Relaxed point defects in CaCu3SiAl (P2/m)

Each is one defect in a periodic cell, named by the atoms that it adds and removes. Nearby atoms may have rearranged, and its site needn't be the most stable one. Unless it was free, the lattice is the bulk crystal's, which may come from another functional.

One Ca vacancy (Al8Ca7Cu24Si8), relaxed in r2SCAN:
47
Lattice="-5.1753 -8.0593 0.0883 5.1753 -8.0593 -0.0883 -4.9294 0 8.9007" pbc="T T T"
Ca 0 -12.057 0
Si -2.546 -10.08 0.043
Si 2.546 -10.08 -0.043
Ca 0 -8.059 0
Si -2.546 -6.039 0.043
Si 2.546 -6.039 -0.043
Ca 0 -4.062 0
Cu 2.83 -8.059 1.259
Cu -2.535 -12.098 1.447
Cu -2.772 -8.059 1.379
Cu -2.535 -4.021 1.447
Al -1.198 -14.111 2.186
Al -1.236 -10.032 2.22
Cu 1.373 -10.03 2.174
Al -1.236 -6.086 2.22
Cu 1.373 -6.088 2.174
Al -1.198 -2.008 2.186
Cu -3.795 -10.118 2.309
Cu -3.795 -6 2.309
Cu 0.077 -12.074 2.994
Cu -5.073 -8.059 2.989
Cu 0.077 -4.045 2.994
Cu 0.085 -8.059 3.052
Si 0.126 -10.067 4.407
Si 0.126 -6.052 4.407
Ca -2.465 -12.11 4.45
Si -5.056 -10.067 4.494
Ca -2.465 -8.059 4.45
Si -5.056 -6.052 4.494
Ca -2.465 -4.009 4.45
Ca -2.465 0 4.45
Cu -5.015 -8.059 5.849
Cu -5.007 -12.074 5.907
Cu 0.143 -8.059 5.912
Cu -5.007 -4.045 5.907
Cu -1.135 -10.118 6.591
Cu -1.135 -6 6.591
Al -3.731 -14.111 6.715
Cu -6.302 -10.03 6.727
Al -3.693 -10.032 6.681
Cu -6.302 -6.088 6.727
Al -3.693 -6.086 6.681
Al -3.731 -2.008 6.715
Cu -2.394 -12.098 7.453
Cu -2.158 -8.059 7.522
Cu -2.394 -4.021 7.453
Cu -7.759 -8.059 7.641

One Cu vacancy (Al8Ca8Cu23Si8), relaxed in r2SCAN:
47
Lattice="-5.1753 -8.0593 0.0883 5.1753 -8.0593 -0.0883 -4.9294 0 8.9007" pbc="T T T"
Ca 0.001 -12.093 0.005
Ca 0.014 -8.059 0.001
Ca 0.001 -4.026 0.005
Si -2.622 -10.075 0.063
Ca -5.164 -8.059 0.121
Si -2.622 -6.043 0.063
Cu 2.619 -8.059 1.333
Cu -2.497 -8.059 1.406
Cu -2.527 -12.106 1.452
Cu -2.527 -4.012 1.452
Al -1.21 -14.139 2.236
Al -1.245 -10.072 2.234
Cu 1.362 -10.063 2.183
Cu 1.362 -6.055 2.183
Al -1.245 -6.047 2.234
Al -1.21 -1.979 2.236
Cu -3.833 -10.082 2.285
Cu -3.833 -6.037 2.285
Cu 0.081 -12.073 3.001
Cu 0.082 -8.059 3.017
Cu 0.081 -4.046 3.001
Ca -2.471 -12.094 4.45
Si 0.118 -10.068 4.413
Ca -2.565 -8.059 4.401
Si 0.118 -6.05 4.413
Ca -2.471 -4.024 4.45
Si -5.052 -10.062 4.488
Ca -7.563 -8.059 4.514
Si -5.052 -6.057 4.488
Cu 0.143 -8.059 5.797
Cu -5.024 -12.084 5.883
Cu -5.024 -4.035 5.883
Cu -5.022 -8.059 5.957
Cu -1.108 -10.08 6.634
Cu -1.108 -6.039 6.634
Al -3.704 -14.11 6.675
Cu -6.29 -10.079 6.727
Al -3.703 -10.074 6.674
Cu -6.29 -6.04 6.727
Al -3.703 -6.044 6.674
Al -3.704 -2.008 6.675
Cu -2.38 -12.092 7.447
Cu -2.368 -8.059 7.429
Cu -2.38 -4.027 7.447
Cu -7.54 -8.059 7.533
Si -2.321 -10.071 8.851
Si -2.321 -6.047 8.851

One Al vacancy (Al7Ca8Cu24Si8), relaxed in r2SCAN:
47
Lattice="-5.1753 -8.0593 0.0883 5.1753 -8.0593 -0.0883 -4.9294 0 8.9007" pbc="T T T"
Ca -0.022 -16.078 0.046
Ca -0.022 -12.129 0.046
Si 2.564 -6.044 -0.006
Cu 2.535 -8.065 1.306
Cu -2.64 -12.083 1.395
Cu -2.568 -8.056 1.472
Cu -2.568 -4.033 1.472
Cu 1.321 -6.044 2.081
Al -1.232 -10.11 2.225
Cu 1.355 -10.074 2.181
Al -1.232 -6.044 2.225
Al -1.232 -1.979 2.225
Cu -3.82 -10.074 2.269
Cu -3.786 -6.044 2.37
Cu 0.103 -8.056 2.978
Cu 0.103 -4.033 2.978
Cu 0.175 -12.083 3.056
Cu -5 -8.065 3.144
Ca -2.443 -16.078 4.404
Ca -2.443 -12.129 4.404
Si 0.101 -10.057 4.424
Si 0.112 -6.044 4.409
Si -5.074 -10.091 4.513
Ca -2.435 -8.07 4.474
Si -5.029 -6.044 4.457
Ca -2.435 -4.018 4.474
Cu 0.179 -8.053 5.829
Cu -4.996 -12.095 5.918
Cu -5.018 -8.06 5.887
Cu -5.018 -4.029 5.887
Cu -1.109 -10.074 6.631
Al -3.697 -14.104 6.676
Cu -6.285 -10.074 6.72
Al -3.697 -10.074 6.676
Cu -6.299 -6.044 6.667
Al -3.697 -6.044 6.676
Cu -1.095 -6.044 6.685
Al -3.697 -2.015 6.676
Cu -2.398 -12.095 7.433
Cu -7.573 -8.053 7.522
Cu -2.376 -8.06 7.464
Cu -2.376 -4.029 7.464
Si -2.32 -10.091 8.838
Si -7.495 -10.057 8.927
Ca -4.959 -8.07 8.877
Si -7.506 -6.044 8.942
Ca -4.959 -4.018 8.877

One Si vacancy (Al8Ca8Cu24Si7), relaxed in r2SCAN:
47
Lattice="-5.1753 -8.0593 0.0883 5.1753 -8.0593 -0.0883 -4.9294 0 8.9007" pbc="T T T"
Ca 0.027 -12.074 0.001
Si 2.588 -10.136 -0.044
Si -2.588 -10.012 0.044
Si 2.588 -6.044 -0.044
Ca -5.148 -8.074 0.089
Cu 2.617 -8.064 1.341
Cu -2.558 -12.084 1.429
Cu -2.563 -8.073 1.566
Cu -2.563 -4.016 1.566
Cu 1.324 -6.044 2.14
Al -1.233 -14.104 2.214
Al -1.228 -10.091 2.23
Cu 1.347 -10.046 2.19
Al -1.282 -6.044 2.205
Al -1.228 -1.998 2.23
Cu -3.828 -10.102 2.278
Cu -3.777 -6.044 2.359
Cu 0.112 -12.093 2.99
Cu 0.061 -8.05 2.98
Cu 0.061 -4.039 2.98
Cu -5.063 -8.055 3.079
Ca 2.695 -8.064 4.33
Ca -2.481 -12.085 4.419
Si 0.123 -10.067 4.406
Si 0.123 -6.044 4.406
Si -5.052 -10.082 4.494
Ca -2.449 -8.064 4.482
Si -5.052 -6.044 4.494
Ca -2.449 -4.025 4.482
Cu 0.185 -8.05 5.833
Cu -4.99 -12.099 5.921
Cu -5.042 -8.055 5.91
Cu -5.042 -4.034 5.91
Cu -1.101 -10.046 6.623
Cu -6.328 -6.044 6.63
Al -3.647 -14.104 6.696
Cu -6.276 -10.102 6.711
Al -3.702 -10.057 6.671
Al -3.696 -6.044 6.687
Cu -1.078 -6.044 6.672
Al -3.702 -2.031 6.671
Cu -2.367 -12.076 7.334
Cu -7.542 -8.073 7.423
Cu -2.371 -8.064 7.471
Cu -2.371 -4.024 7.471
Ca -4.956 -8.074 8.9
Ca -4.956 -4.015 8.9
